Relaxed structures: amorphous C79Si21 at 2.554 g/cm³

A learned potential made each cell by melting and quenching, and DFT then relaxed it at 0 K.

A cell of the glass, at a fixed density (C79Si21), relaxed in r2SCAN+rVV10:
100
Lattice="10.0013 0 0 0 10.0013 0 0 0 10.0013" pbc="T T T"
C 4.761 3.614 0.022
C 4.306 1.251 0.142
C 9.726 0.382 0.233
C 7.067 3.637 0.153
C 8.649 1.333 0.351
C 5.157 2.338 0.366
C 4.644 6.614 0.445
C 2.366 9.374 0.477
C 4.813 9.864 0.478
C 6.574 2.354 0.583
C 3.66 8.901 0.634
C 7.39 1.247 0.936
C 9.124 5.511 1.045
C 5.587 5.733 0.989
C 8.002 6.352 1.131
C 4.008 7.608 1.198
C 0.051 9.526 1.301
C 1.393 9.156 1.479
C 6.958 0.163 1.827
C 5.554 9.88 1.855
C 9.761 5.042 2.214
C 0.831 4.043 2.427
C 6.061 5.914 2.377
C 7.368 6.279 2.412
C 9.344 9.421 2.546
C 2.102 4.679 2.628
C 7.917 9.494 2.713
C 3.247 3.858 2.832
Si 3.55 7.088 2.863
C 1.645 9.028 2.91
C 0.662 2.768 3.037
C 3.065 2.508 3.213
C 2.078 6.009 3.163
C 4.545 4.273 3.285
C 9.669 5.968 3.316
C 4.995 5.736 3.399
Si 4.692 0.066 3.503
C 1.794 2.05 3.524
C 3.031 8.797 3.574
C 0.362 9.169 3.551
C 8.215 6.36 3.676
C 5.268 3.155 3.775
C 0.887 6.395 3.856
C 7.349 8.852 3.888
C 4.264 2.008 3.971
Si 9.226 2.57 4.246
C 6.608 2.992 4.219
C 7.776 3.809 4.264
C 7.746 7.631 4.427
C 7.795 5.223 4.624
C 6.284 9.659 4.628
Si 7.257 1.367 4.964
C 1.027 7.06 5.204
Si 1.911 1.476 5.341
Si 4.628 5.798 5.27
Si 2.666 8.219 5.275
Si 0.253 8.829 5.374
C 3.759 2.218 5.571
C 0.407 2.646 5.81
C 7.311 7.296 5.84
Si 1.308 4.265 5.934
C 7.407 5.728 5.924
Si 3.458 4.029 6.002
C 4.198 7.456 6.024
Si 5.786 8.478 6.042
C 1.792 9.74 6.09
C 0.664 5.957 6.296
C 4.831 1.758 6.574
C 6.073 2.576 6.72
C 7.439 1.867 6.851
Si 5.947 4.612 6.896
Si 8.913 5.243 6.947
Si 8.626 8.381 6.936
C 4.596 0.497 7.163
Si 9.157 2.759 7.187
C 5.675 9.547 7.529
Si 2.885 9.775 7.63
Si 7.435 0.213 7.789
Si 3.56 7.555 7.817
Si 1.327 6.791 7.929
C 9.533 7.257 8.17
C 8.742 6.103 8.65
C 5.729 5.478 8.653
C 0.219 2.213 8.892
C 4.33 6.205 8.994
C 1.218 3.238 9.183
C 3.154 5.227 9.211
C 1.807 5.552 9.181
C 0.661 0.847 9.321
Si 6.161 9.051 9.285
C 2.085 0.4 9.371
C 0.803 4.554 9.354
C 2.567 2.87 9.459
Si 7.077 6.701 9.502
C 3.494 3.916 9.609
C 9.336 4.977 9.624
C 3.015 1.541 9.667
C 9.032 2.488 9.696
C 8.405 3.735 9.748
C 5.872 4.582 9.982

A cell of the glass, at a fixed density (C79Si21), relaxed in r2SCAN+rVV10:
100
Lattice="10.0013 0 0 0 10.0013 0 0 0 10.0013" pbc="T T T"
C 4.177 7.314 0.001
C 3.346 6.161 0.165
C 3.044 2.909 0.292
C 2.318 1.7 0.414
Si 5.561 1.451 0.507
C 5.457 7.413 0.645
C 6.132 8.654 0.664
C 3.904 5.11 0.93
C 0.864 4.763 1.239
C 0.685 9.813 1.172
C 2.813 0.744 1.338
C 3.107 3.915 1.275
C 0.117 5.956 1.433
C 5.942 6.358 1.496
C 5.136 5.176 1.564
C 2.072 9.595 1.602
Si 6.964 3.015 1.712
C 7.085 8.869 1.673
Si 8.104 0.425 1.772
C 4.145 1.189 1.843
C 1.885 4.353 2
C 9.681 9.53 2.075
C 7.206 6.494 2.209
C 7.703 7.787 2.389
C 5.532 4.062 2.467
C 0.698 6.787 2.521
Si 2.328 7.976 2.641
Si 4.01 2.985 2.68
C 7.896 5.45 2.873
C 7.887 1.885 2.966
Si 9.444 8.054 3.15
Si 4.555 7.006 3.165
Si 4.804 0.579 3.437
C 1.924 4.73 3.374
C 8.551 4.674 3.57
C 1.144 5.895 3.687
C 5.687 4.475 3.894
C 8.937 1.746 4.039
C 2.783 3.735 3.999
Si 6.45 1.819 4.182
C 5.509 5.83 4.269
C 9.929 2.677 4.4
Si 5.246 8.666 4.514
C 9.317 4.018 4.561
C 6.013 3.488 4.777
C 8.834 0.579 4.899
C 2.454 2.723 4.859
C 0.819 6.498 4.932
C 9.985 7.67 4.943
C 1.13 2.149 4.986
Si 3.003 8.338 5.01
C 6.393 6.405 5.222
C 1.19 0.765 5.341
Si 3.743 1.417 5.287
C 0.021 0.05 5.421
C 6.439 7.756 5.608
C 2.494 0.134 5.679
C 9.256 4.569 5.847
C 0.094 8.678 5.949
Si 7.311 0.756 6.009
C 1.733 6.075 6.015
C 2.944 6.746 6.075
Si 7.774 5.595 6.205
Si 6.13 3.771 6.551
C 1.539 4.849 6.746
C 0.312 4.167 6.815
C 7.113 8.093 6.838
C 4.722 1.209 6.877
Si 4.134 5.485 6.92
C 7.074 2.27 7.144
C 2.769 9.848 7.09
C 0.636 8.497 7.234
C 7.18 9.39 7.338
C 2.697 4.369 7.412
C 4.07 0.175 7.643
C 5.617 2.105 7.621
C 7.73 6.913 7.568
C 0.155 3.091 7.728
C 1.841 9.112 7.751
C 2.59 3.178 8.139
Si 6.247 5.63 8.197
C 0.263 7.461 8.163
Si 8.428 2.651 8.325
C 1.287 2.572 8.403
C 8.997 6.918 8.402
C 7.164 9.772 8.715
C 2.376 8.328 8.782
C 4.555 9.468 8.8
C 5.023 2.406 8.96
C 3.724 2.829 9.031
C 1.52 7.248 8.962
C 3.708 8.409 9.228
Si 8.531 0.735 9.542
C 1.263 1.531 9.492
C 2.008 6.127 9.603
C 5.871 9.658 9.558
Si 7.501 4.24 9.744
Si 9.142 5.803 9.841
C 0.355 0.567 9.925
C 0.917 5.261 9.937

A cell of the glass, at a fixed density (C79Si21), relaxed in r2SCAN+rVV10:
100
Lattice="10.0013 0 0 0 10.0013 0 0 0 10.0013" pbc="T T T"
C 8.606 3.232 0.084
C 9.681 5.471 0.073
C 9.215 0.247 0.342
C 9.584 4.095 0.489
C 4.137 6.03 0.536
C 0.601 9.742 0.53
C 0.861 6.032 0.581
Si 1.953 2.397 0.661
C 2.929 8.225 0.683
C 4.192 7.43 0.92
Si 6.424 0.309 1.074
C 8.155 9.499 1.118
C 4.91 5.115 1.277
Si 8.61 1.854 1.384
C 0.688 3.774 1.405
C 1.424 5.067 1.398
C 4.92 3.621 1.507
C 0.872 9.047 1.715
C 6.834 1.991 1.773
C 5.219 7.912 1.759
C 6.285 3.275 1.899
C 6.044 5.671 1.921
C 6.265 7.049 2.117
C 2.266 8.609 2.087
C 8.511 8.55 2.085
Si 3.508 2.592 2.289
C 6.91 4.578 2.321
C 5.279 9.319 2.299
C 2.235 5.136 2.517
C 9.872 8.517 2.52
Si 3.514 0.03 2.668
C 7.491 7.629 2.846
C 0.688 3.435 2.935
C 8.003 4.989 3.009
C 2.184 3.784 3.218
C 8.32 6.42 3.216
C 2.463 6.159 3.405
C 2.083 7.621 3.432
Si 9.74 1.823 3.474
C 9.655 6.45 3.577
C 0.441 7.692 3.617
C 5.978 9.469 3.677
Si 9.604 4.632 3.834
Si 1.789 1.008 3.947
C 7.057 8.658 3.984
Si 5.258 1.054 4.628
C 2.512 4.117 4.584
C 2.717 5.51 4.642
C 3.037 9.673 4.565
C 2.833 8.275 4.699
C 7.949 8.78 5.148
Si 9.698 7.995 5.412
C 2.444 1.763 5.49
C 3.597 0.701 5.61
C 2.738 3.22 5.62
C 9.218 4.279 5.586
Si 8.847 2.468 5.779
C 3.136 6.128 5.801
C 3.298 7.573 5.825
Si 8.132 5.723 6.22
C 7.811 9.692 6.175
Si 6.866 1.296 6.358
C 0.065 6.422 6.514
C 0.074 4.975 6.598
C 3.403 3.825 6.683
C 3.507 5.227 6.779
Si 1.162 0.877 6.854
C 4.176 8.032 6.934
C 0.168 9.173 6.874
C 3.797 0.436 7.115
C 9.88 2.118 7.407
C 4.631 9.292 7.44
C 8.699 9.482 7.415
C 4.717 7.043 7.732
C 3.938 3.079 7.846
Si 0.613 3.789 7.88
Si 0.553 7.614 7.881
C 2.535 0.659 8.02
C 3.742 1.611 8.032
C 4.167 5.73 7.973
C 5.332 3.569 8.269
C 5.355 4.936 8.27
C 5.999 7.103 8.279
C 8.08 8.37 8.291
C 5.728 9.393 8.312
C 6.91 1.561 8.409
C 6.645 8.308 8.372
Si 8.743 1.034 8.547
C 6.416 5.758 8.517
C 6.561 2.979 8.672
C 8.919 7.401 8.766
C 7.591 5.228 9.037
Si 2.62 3.913 9.086
C 6.022 0.554 9.19
C 7.576 3.803 9.26
C 3.293 5.687 9.32
C 8.676 6.095 9.355
Si 1.992 7.032 9.578
Si 2.319 0.039 9.805
Si 4.417 1.453 9.78

A cell of the glass, at a fixed density (C79Si21), relaxed in r2SCAN+rVV10:
100
Lattice="10.0013 0 0 0 10.0013 0 0 0 10.0013" pbc="T T T"
C 2.092 8.856 0.06
C 7.268 1.327 0.153
C 1.064 6.544 0.157
C 5.858 0.855 0.326
C 4.661 1.678 0.279
Si 6.36 5.914 0.34
C 1.19 4.991 0.547
C 5.681 9.52 0.505
C 4.373 9.023 0.604
C 3.224 3.569 0.734
C 4.523 2.924 0.968
C 3.24 6.967 1.049
C 7.741 2.178 1.192
C 2.556 4.716 1.168
C 9.243 2.398 1.326
C 0.389 7.125 1.342
C 9.795 4.872 1.45
C 4.119 7.933 1.469
C 1.646 9.18 1.484
C 0.04 1.166 1.713
C 3.286 5.754 1.717
C 0.518 8.424 1.868
C 6.94 2.997 2.013
C 5.5 3.365 1.972
C 9.662 6.204 2.083
C 2.21 0.282 2.281
C 1.372 1.42 2.317
C 9.388 3.63 2.302
C 4.273 5.511 2.704
C 7.881 3.807 2.778
C 4.583 7.982 2.779
C 9.543 8.966 2.773
C 9.465 0.365 2.86
C 5.089 4.396 2.927
C 3.434 0.28 2.991
C 8.858 6.672 3.125
C 1.557 2.551 3.159
C 4.471 9.299 3.305
C 0.498 3.441 3.384
C 8.654 8.051 3.379
C 4.637 6.718 3.534
C 7.373 4.71 3.639
C 3.715 1.455 3.761
C 8.889 1.037 4.022
C 7.393 8.26 4.04
C 2.716 2.461 4.059
C 5.939 4.674 4.147
C 8.057 5.918 4.072
C 5.431 9.924 4.123
C 6.805 9.538 4.189
C 4.969 1.285 4.366
C 7.657 0.679 4.511
C 5.666 6.187 4.494
C 7.009 6.922 4.656
C 0.406 3.949 4.813
C 4.321 6.666 5.067
C 2.763 3.092 5.287
C 5.656 2.093 5.372
Si 9.634 2.267 5.351
Si 9.257 5.266 5.444
C 5.82 3.684 5.461
C 7.08 1.479 5.634
C 1.731 4.139 5.623
Si 2.735 5.868 5.703
C 1.414 7.235 5.858
C 7.929 2.625 5.973
C 7.206 3.796 6.023
C 0.123 6.743 6.043
Si 4.305 8.165 6.308
C 1.597 8.586 6.314
C 2.864 9.325 6.33
Si 3.981 2.12 6.439
Si 7.367 6.85 6.519
C 2.845 0.673 6.604
C 7.751 5.002 6.643
C 0.463 9.408 6.6
C 9.192 8.946 6.805
Si 1.043 1.102 6.933
C 9.116 7.46 6.897
Si 7.651 0.1 7.094
Si 4.698 4.152 7.214
C 3.22 5.336 7.503
Si 6.122 8.456 7.578
Si 1.471 4.673 7.666
Si 3.321 7.007 8.218
Si 6.76 4.612 8.336
Si 7.698 2.359 8.508
Si 9.902 6.335 8.509
C 1.018 1.35 8.82
C 2.359 1.772 9.33
Si 9.805 2.699 9.438
C 1.2 3.917 9.437
Si 8.278 9.805 9.439
C 3.491 1.007 9.707
C 2.345 3.052 9.761
Si 6.753 8.138 9.812
C 2.347 7.324 9.898
C 3.369 9.612 9.877
Si 8.471 5.22 9.997
Si 0.504 9.984 9.972

A cell of the glass, at a fixed density (C79Si21), relaxed in r2SCAN+rVV10:
100
Lattice="10.0013 0 0 0 10.0013 0 0 0 10.0013" pbc="T T T"
C 7.736 0.649 0.223
C 7.63 3.371 0.343
C 5.39 4.876 0.335
Si 7.25 5.269 0.272
C 2.655 7.339 0.412
C 0.151 7.235 0.601
C 9.072 8.13 0.727
C 6.458 2.582 0.778
C 5.275 3.385 0.834
C 4.383 5.849 0.825
C 1.414 7.817 0.802
C 3.787 8.117 0.802
C 6.462 1.214 0.869
C 0.373 4.171 0.962
C 4.827 7.265 1.158
C 8.812 0.519 1.253
Si 2.8 2.036 1.436
C 9.394 9.289 1.405
Si 3.689 9.828 1.491
Si 8.86 3.322 1.745
C 5.504 0.362 1.75
C 9.458 1.567 1.947
C 4.288 3.04 1.876
C 5.842 7.695 2.064
Si 1.06 9.278 2.05
Si 3.623 4.906 2.436
C 6.044 9.129 2.445
Si 1.225 4.645 2.676
C 0.632 1.062 2.795
Si 7.635 5.317 2.901
C 6.665 6.903 2.899
C 1.775 1.989 3.032
Si 5.093 1.672 3.073
C 6.775 9.163 3.623
C 0.31 6.007 3.683
C 1.196 7.042 3.791
C 1.03 8.485 3.841
Si 2.964 9.052 3.775
C 1.262 3.208 3.872
C 7.256 7.806 3.858
Si 3.026 6.728 3.951
C 0.022 0.657 4.111
C 6.586 1.609 4.192
Si 3.146 1.23 4.273
C 8.91 6.045 4.261
Si 4.653 4.301 4.441
C 0.002 9.302 4.413
C 7.123 0.287 4.466
Si 6.7 3.35 4.535
C 8.332 7.471 4.621
C 9.987 3.012 4.68
C 9.55 1.713 4.948
Si 2.686 3.241 5.274
C 8.893 8.728 5.362
Si 9.118 4.465 5.516
C 8.031 9.976 5.488
C 4.845 5.622 5.691
C 3.621 6.283 5.697
C 8.743 1.135 6.172
C 7.426 3.915 6.186
C 9.634 8.479 6.63
C 5.847 5.888 6.678
C 3.33 7.242 6.704
C 2.281 3.887 6.907
C 7.061 5.192 6.875
C 0.55 9.518 7.039
C 0.003 0.828 7.09
Si 7.27 2.215 7.062
C 4.472 7.922 7.128
C 9.722 7.246 7.247
C 2.091 7.709 7.167
C 5.636 7.163 7.307
C 1.891 9.106 7.31
Si 0.55 4.292 7.407
C 4.365 9.279 7.473
C 3.093 9.901 7.493
C 5.569 1.403 7.634
C 1.029 6.875 7.617
C 5.556 9.979 7.809
Si 8.395 6.053 7.909
C 3.12 1.2 8.015
C 0.634 1.717 8.011
C 4.318 1.998 7.967
C 3.123 4.248 7.986
C 6.452 7.727 8.271
C 4.24 3.429 8.376
C 1.26 5.71 8.447
C 6.504 9.138 8.467
C 1.914 1.653 8.647
C 9.965 2.871 8.683
C 2.634 5.328 8.86
Si 8.252 2.257 9.092
C 7.37 7.024 9.137
C 4.961 3.828 9.459
C 7.428 9.372 9.522
Si 9.946 5.61 9.821
C 1.908 2.382 9.875
C 0.762 3.149 9.938
C 3.157 6.035 9.942
C 7.951 8.127 9.896
